Relaxed surfaces of La4IrSe3 (Cmmm)

Miller indices refer to the conventional cell with roughly a = 8.8 Å, b = 12.3 Å, c = 4.2 Å. A slab's termination, or an adsorbate's site, needn't be the most stable one. Unless it was free, the lattice is the bulk crystal's, which may come from another functional.

A (201) slab (4 Ir, 16 La and 12 Se atoms), relaxed in r2SCAN+rVV10:
32
Lattice="8.5923 0 0 0.1593 8.5908 0 0 0 24.9704" pbc="T T F"
Se 1.007 0.989 7.822
Se 5.35 1.026 7.768
Se 1.125 5.33 7.768
La 7.344 3.389 7.948
La 3.524 7.28 7.948
La 3.266 3.206 8.005
Ir 5.476 5.375 7.986
La 7.524 7.386 7.989
La 5.273 1.293 10.941
Ir 3.325 3.263 10.89
Se 7.627 3.269 10.944
La 1.391 5.248 10.941
La 5.452 5.352 10.928
Se 3.41 7.565 10.944
Se 7.708 7.566 10.933
La 1.225 1.202 10.991
Se 5.526 1.208 14.026
La 7.88 3.184 14.03
La 3.336 3.275 13.979
Se 1.31 5.503 14.026
Se 5.605 5.502 14.037
La 7.861 7.717 14.042
La 3.33 7.82 14.03
Ir 1.237 1.214 14.08
La 5.81 1.089 17.022
La 1.295 1.271 16.966
La 5.789 5.683 16.981
La 1.196 5.789 17.022
Ir 7.837 7.693 16.984
Se 3.554 3.489 17.149
Se 7.804 3.451 17.202
Se 3.595 7.739 17.202

A (010) slab (3 Ir, 12 La and 9 Se atoms), relaxed in r2SCAN+rVV10 with the first 8 atoms held:
24
Lattice="4.2429 0 0 0 8.8534 0 0 0 30.9097" pbc="T T F"
Ir 2.121 0 13.839
La 0 2.111 13.839
Se 2.121 4.427 13.839
La 0 6.742 13.839
La 2.121 0 16.627
Se 0 2.213 16.849
Se 0 6.64 16.849
La 2.121 4.427 17.071
La 0 2.447 7.799
La 0 6.406 7.799
Se 2.121 0 7.869
Ir 2.121 4.427 7.868
La 2.121 4.427 10.687
Se 0 2.215 10.795
Se 0 6.639 10.795
La 2.121 0 11.002
Se 2.121 0 19.798
La 0 2.326 19.878
Ir 2.121 4.427 19.904
La 0 6.528 19.878
La 2.121 4.427 22.552
La 2.121 0 22.716
Se 0 2.159 23.014
Se 0 6.694 23.014

A (150) slab (10 Ir, 40 La and 30 Se atoms), relaxed in r2SCAN+rVV10:
80
Lattice="8.4859 0 0 0 22.9373 0 0 0 27.2563" pbc="T T F"
Se 4.24 11.075 7.744
Se 6.356 22.439 7.854
La 4.452 20.237 8.417
La 8.269 20.243 8.412
La 2.173 9.24 8.684
La 6.308 9.237 8.651
Se 4.248 6.94 8.857
Se 8.477 6.963 8.854
Ir 6.367 18.454 9.027
Ir 2.122 18.59 9.148
La 4.275 16.61 9.566
La 8.464 16.623 9.565
La 2.115 4.984 9.682
La 6.366 4.98 9.718
Se 0.014 2.882 9.961
Se 4.225 2.887 9.975
Se 2.118 14.418 10.227
Se 6.377 14.43 10.289
La 6.362 0.765 10.53
La 4.259 12.067 10.565
La 2.12 0.817 10.781
La 0.005 12.172 10.751
Ir 2.096 10.083 11.232
Ir 6.396 10.09 11.228
Se 4.254 21.561 11.188
Se 8.472 21.563 11.186
La 2.121 19.405 11.669
La 4.259 8.124 11.792
La 8.463 8.117 11.785
La 6.365 19.421 11.865
Se 2.117 5.787 12.468
Se 6.363 5.791 12.516
Se -0.001 17.315 12.496
Se 4.245 17.324 12.5
La 4.241 3.419 13.131
La 8.483 3.422 13.126
La 2.129 15.203 13.21
La 6.362 15.208 13.26
Ir 2.119 1.569 13.59
Se 4.246 13.031 13.593
Ir 6.362 1.59 13.666
Se 0.003 13.065 13.663
La 2.12 10.889 13.996
La 6.371 10.894 14.046
La 4.24 22.674 14.13
La 8.484 22.677 14.126
Se 2.12 20.306 14.74
Se 0.002 8.773 14.756
Se 4.242 8.781 14.76
Se 6.36 20.31 14.788
La 2.122 6.675 15.391
La 0.016 17.972 15.464
La 4.22 17.98 15.472
La 6.364 6.691 15.588
Ir 2.153 16.006 16.028
Ir 6.339 16.014 16.024
Se 0.011 4.535 16.068
Se 4.229 4.534 16.071
La 6.363 2.342 16.476
La 4.248 13.924 16.506
La 2.119 2.394 16.726
La 0.017 14.03 16.692
Se 2.134 11.666 16.968
Se 6.361 11.679 17.029
Se 4.257 0.277 17.295
Se 8.468 0.272 17.281
La 2.123 21.116 17.538
La 6.358 21.112 17.574
La 0.032 9.486 17.69
La 4.221 9.474 17.692
Ir 6.365 7.507 18.108
Ir 2.124 7.642 18.229
Se 4.234 19.133 18.403
Se 0.005 19.156 18.399
La 2.065 16.859 18.605
La 6.416 16.856 18.572
La 0.209 5.859 18.839
La 4.026 5.853 18.844
Se 2.113 3.657 19.402
Se 8.483 15.022 19.512

A (311) slab (5 Ir, 20 La and 15 Se atoms), relaxed in r2SCAN+rVV10 with the first 14 atoms held:
40
Lattice="8.5923 0 0 -2.2544 11.0794 0 0 0 27.5155" pbc="T T F"
La 5.304 3.506 11.894
La 1.216 3.628 11.933
Se 3.249 1.412 12.57
Se 7.545 1.412 12.57
La 3.027 10.275 13.208
La -1.062 10.397 13.246
Ir 1.074 8.363 13.758
Se 5.37 8.363 13.758
La 3.209 6.329 14.27
La -0.879 6.451 14.308
Se 1.153 4.235 14.945
Se 5.45 4.235 14.945
La 3.186 2.019 15.583
La 7.69 2.141 15.621
Se 5.362 6.58 7.855
La 7.121 4.348 8.467
La 3.364 4.591 8.634
Se 1.016 2.628 8.869
Ir 5.338 2.568 9.075
La 3.311 0.737 9.65
La 7.415 0.689 9.689
Se 3.094 9.657 10.132
Se -1.215 9.704 10.185
La 5.126 7.447 10.709
La 1.02 7.637 10.975
Se -1.121 5.526 11.297
Ir 3.159 5.545 11.335
Se 5.512 0.109 16.147
Ir 1.211 0.056 16.152
La 5.559 9.184 16.641
La 1.113 9.165 16.827
Se 3.415 6.992 17.354
Se -0.966 7.069 17.389
La 5.656 4.9 17.824
La 1.086 4.888 17.871
Ir 7.672 3.006 18.411
Se 3.428 3.038 18.538
La 1.279 0.951 18.792
La 5.694 1.166 18.986
Se 1.363 10.331 19.605

A (311) slab (10 Ir, 40 La and 30 Se atoms), relaxed in r2SCAN+rVV10:
80
Lattice="8.5923 0 0 -4.5089 22.1588 0 0 0 27.5155" pbc="T T F"
Se 0.985 20.554 7.922
Se -3.449 20.351 7.968
La 2.973 18.529 8.44
La 5.037 7.214 8.558
La -1.122 18.68 8.647
La 1.126 7.432 8.767
Se 7.442 5.474 8.881
Se -3.305 16.514 8.981
Ir 3.169 5.525 9.065
Ir 1.037 16.454 9.127
La 1.159 3.591 9.633
La 5.235 3.578 9.689
La -1 14.684 9.67
La 3.009 14.709 9.673
Se 1.039 12.494 10.11
Se 3.236 1.459 10.177
Se 7.491 1.537 10.195
Se 5.305 12.572 10.162
La 0.797 21.42 10.706
La -3.344 21.52 10.717
La 3.158 10.439 10.818
La -1.002 10.404 10.897
Ir 1.054 8.422 11.346
Se 5.373 8.392 11.331
Se 3.138 19.443 11.334
Ir -1.155 19.486 11.394
La -0.995 6.385 11.939
La 3.081 6.454 11.893
La 0.982 17.439 11.916
La -3.094 17.533 11.952
Se 1.113 4.232 12.567
Se 5.372 4.252 12.571
Se -1.063 15.324 12.587
Se 3.22 15.32 12.577
La 3.114 1.993 13.243
La 7.654 2.137 13.243
La 0.925 13.085 13.228
La 5.461 13.221 13.306
Ir 1.233 0.107 13.758
Se 5.529 0.107 13.758
Ir -1.021 11.186 13.758
Se 3.275 11.186 13.758
La 1.088 9.152 14.209
La 5.624 9.288 14.287
La -1.104 20.236 14.273
La 3.435 20.38 14.272
Se -0.979 7.049 14.929
Se 3.329 7.053 14.939
Se -3.156 18.141 14.948
Se 1.177 18.121 14.945
La 1.051 4.84 15.563
La 5.568 4.934 15.6
La 3.469 15.919 15.623
La -1.048 15.988 15.576
Ir 7.704 2.887 16.122
Se 3.411 2.93 16.182
Se 1.176 13.981 16.185
Ir 5.495 13.951 16.169
La -1.041 11.969 16.618
La 3.391 11.934 16.698
La 1.301 0.853 16.799
La 5.753 0.953 16.809
Se -0.941 20.836 17.321
Se 3.314 20.914 17.339
Se 1.244 9.801 17.353
Se 5.511 9.879 17.405
La -1.043 7.689 17.846
La 3.541 7.664 17.843
La 1.314 18.794 17.827
La -3.202 18.782 17.883
Ir 5.512 5.919 18.389
Se 1.262 5.859 18.535
Ir 3.38 16.848 18.451
Se -0.893 16.899 18.634
La 5.423 14.941 18.748
La 7.671 3.693 18.869
La 1.513 15.159 18.958
La 3.577 3.844 19.075
Se 1.406 2.022 19.547
Se 5.565 1.819 19.594

A (311) slab (5 Ir, 20 La and 15 Se atoms), relaxed in r2SCAN+rVV10 with the first 15 atoms held:
40
Lattice="8.5923 0 0 -2.2544 11.0794 0 0 0 26.8779" pbc="T T F"
Ir 1.074 8.363 11.383
Se 5.37 8.363 11.383
La 3.209 6.329 11.894
La -0.879 6.451 11.933
Se 1.153 4.235 12.57
Se 5.45 4.235 12.57
La 3.186 2.019 13.208
La 7.69 2.141 13.246
Ir 1.233 0.107 13.758
Se 5.529 0.107 13.758
La 1.114 9.153 14.27
La 5.618 9.275 14.308
Se -0.942 7.058 14.945
Se 3.354 7.058 14.945
La 1.091 4.842 15.583
Se 3.209 9.468 7.932
Se -1.237 9.263 7.956
La 5.191 7.443 8.455
La 1.098 7.589 8.61
Se -1.089 5.429 8.97
Ir 3.254 5.363 9.122
La 1.216 3.597 9.628
La 5.24 3.595 9.653
Se 3.247 1.431 10.165
Se 7.499 1.518 10.196
La 3.034 10.308 10.73
La -1.091 10.413 10.692
La 5.629 4.906 15.605
Se 3.412 2.912 16.171
Ir 7.721 2.88 16.171
La 1.273 0.83 16.55
La 5.73 0.932 16.693
Se 1.28 9.836 17.36
Se 5.537 9.893 17.425
La 3.517 7.733 17.813
La -0.991 7.736 17.851
Ir 5.562 5.815 18.457
Se 1.303 5.834 18.627
La 7.591 3.929 18.761
La 3.71 4.093 18.944

A (150) slab (5 Ir, 20 La and 15 Se atoms), relaxed in r2SCAN+rVV10 with the first 16 atoms held:
40
Lattice="4.2429 0 0 0 22.9373 0 0 0 26.6488" pbc="T T F"
La 2.121 5.003 11.064
La 0 16.628 11.251
Se 0 2.926 11.859
Se 2.121 14.394 11.859
La 0 12.16 12.467
La 2.121 0.848 12.654
Ir 2.121 10.123 13.021
Se 0 21.591 13.021
La 2.121 19.397 13.387
La 0 8.085 13.575
Se 2.121 5.851 14.182
Se 0 17.32 14.182
La 0 3.617 14.79
La 2.121 15.242 14.977
Ir 2.121 1.58 15.344
Se 0 13.048 15.344
La 0 5.775 7.778
Se 0 15.487 8.233
La 2.121 17.696 8.163
Ir 2.121 4.166 8.39
La 0 2.218 8.916
La 2.121 13.537 9.079
Se 0 11.416 9.378
Se 2.121 0.035 9.633
La 0 20.699 10.123
La 2.121 9.443 10.376
Se 0 7.201 10.545
Ir 2.121 18.641 10.628
La 2.121 10.852 15.91
La 0 22.441 16.083
Se 2.121 20.097 16.391
Se 0 8.741 16.633
La 2.121 6.683 16.985
La 0 17.954 17.125
Ir 2.121 16.071 17.588
Se 0 4.668 17.736
La 2.121 2.309 17.945
La 0 14.088 18.216
Se 2.121 12.11 18.588
Se 0 0.514 18.808

A (221) slab (4 Ir, 16 La and 12 Se atoms), relaxed in r2SCAN+rVV10 with the first 16 atoms held:
32
Lattice="7.4716 0 0 2.2263 11.0851 0 0 0 25.3583" pbc="T T F"
La 6.1 4.448 10.55
Se 7.472 1.624 10.613
Ir 4.849 7.167 10.613
La 3.598 9.885 10.676
La 2.603 6.104 11.877
Se 3.736 3.248 11.978
Se 8.585 8.791 11.978
La 4.868 0.392 12.078
Se 7.472 4.872 13.343
La 6.1 7.696 13.28
Ir 4.849 10.415 13.343
La 1.372 2.048 13.406
La 2.603 9.352 14.607
Se 6.358 0.954 14.708
Se 3.736 6.496 14.708
La 4.868 3.64 14.808
Ir 4.854 3.674 8.034
Se 2.087 9.488 7.955
La 6.035 1.304 8.058
La 3.636 6.705 8.211
Se 1.128 5.51 9.128
La 2.686 2.85 9.241
Se 5.965 11.066 9.175
La 7.226 8.259 9.429
La 1.229 5.276 15.941
La 5.97 10.932 15.857
Ir 2.522 2.639 16.074
Se 7.502 8.125 16.075
La 0.524 1.659 17.214
La 5.076 7.017 17.214
Se 6.38 4.316 17.508
Se 3.77 9.729 17.497

A (110) slab (4 Ir, 16 La and 12 Se atoms), relaxed in r2SCAN+rVV10:
32
Lattice="7.4716 0 0 0 8.4859 0 0 0 29.9045" pbc="T T F"
Se 1.225 0.123 7.924
Se 5.06 6.164 8.024
La 0.029 6.489 9.49
La 3.582 8.207 9.674
La 0.431 2.096 9.87
La 3.717 4.361 9.859
Se 6.238 0.019 11.339
Ir 2.577 2.092 11.383
Se 6.283 4.278 11.37
Ir 2.495 6.33 11.378
La 1.363 4.333 13.008
La 1.356 8.454 13.04
La 4.869 2.138 13.053
La 4.962 6.397 13.173
Se 7.439 2.139 14.913
Se 3.739 4.271 14.948
Se 3.733 0.028 14.956
Se 0.032 6.382 14.991
La 2.51 2.154 16.732
La 6.108 0.09 16.896
La 6.115 4.211 16.865
La 2.603 6.381 16.851
Se 1.189 0.035 18.534
Ir 4.976 2.087 18.527
Ir 4.895 6.335 18.521
Se 1.233 4.262 18.565
La 3.754 0.118 20.046
La 7.041 6.339 20.035
La 3.889 3.964 20.231
La 7.443 2.246 20.415
Se 2.412 1.921 21.881
Se 6.247 4.366 21.98

A (041) slab (5 Ir, 20 La and 15 Se atoms), relaxed in r2SCAN+rVV10 with the first 12 atoms held:
40
Lattice="8.8534 0 0 -4.4267 10.4038 0 0 0 27.9137" pbc="T T F"
La 4.427 0.118 12.548
Se 0 5.191 12.729
Ir 4.427 5.191 12.729
La 4.427 10.265 12.911
Se 2.213 1.72 13.957
Se 6.64 1.72 13.957
La -2.315 6.921 13.957
La 2.315 6.921 13.957
La 4.427 3.578 15.003
Se 0 8.652 15.184
Ir 4.427 8.652 15.184
La 0 3.322 15.365
Ir 0 8.886 7.943
La 4.427 3.764 7.969
Se -2.27 5.369 8.919
Se 2.27 5.369 8.919
La 2.595 0.135 9.068
La 6.259 0.135 9.068
La 0 7.12 9.847
Ir 4.427 1.939 10.136
Se 0 1.529 10.319
La 4.427 6.716 10.62
La 2.274 3.46 11.359
La 6.579 3.46 11.359
Se -2.19 8.674 11.451
Se 2.19 8.674 11.451
Se -2.168 5.178 16.448
Se 2.168 5.178 16.448
La -2.442 10.346 16.5
La 2.442 10.346 16.5
Se 4.427 1.689 17.461
La 4.427 6.888 17.582
La 0 6.989 17.679
Ir 0 1.632 17.877
La 2.228 3.24 18.74
La 6.625 3.24 18.74
Se -2.196 8.526 18.973
Se 2.196 8.526 18.973
Se 4.427 4.869 19.827
La 4.427 10.143 19.911
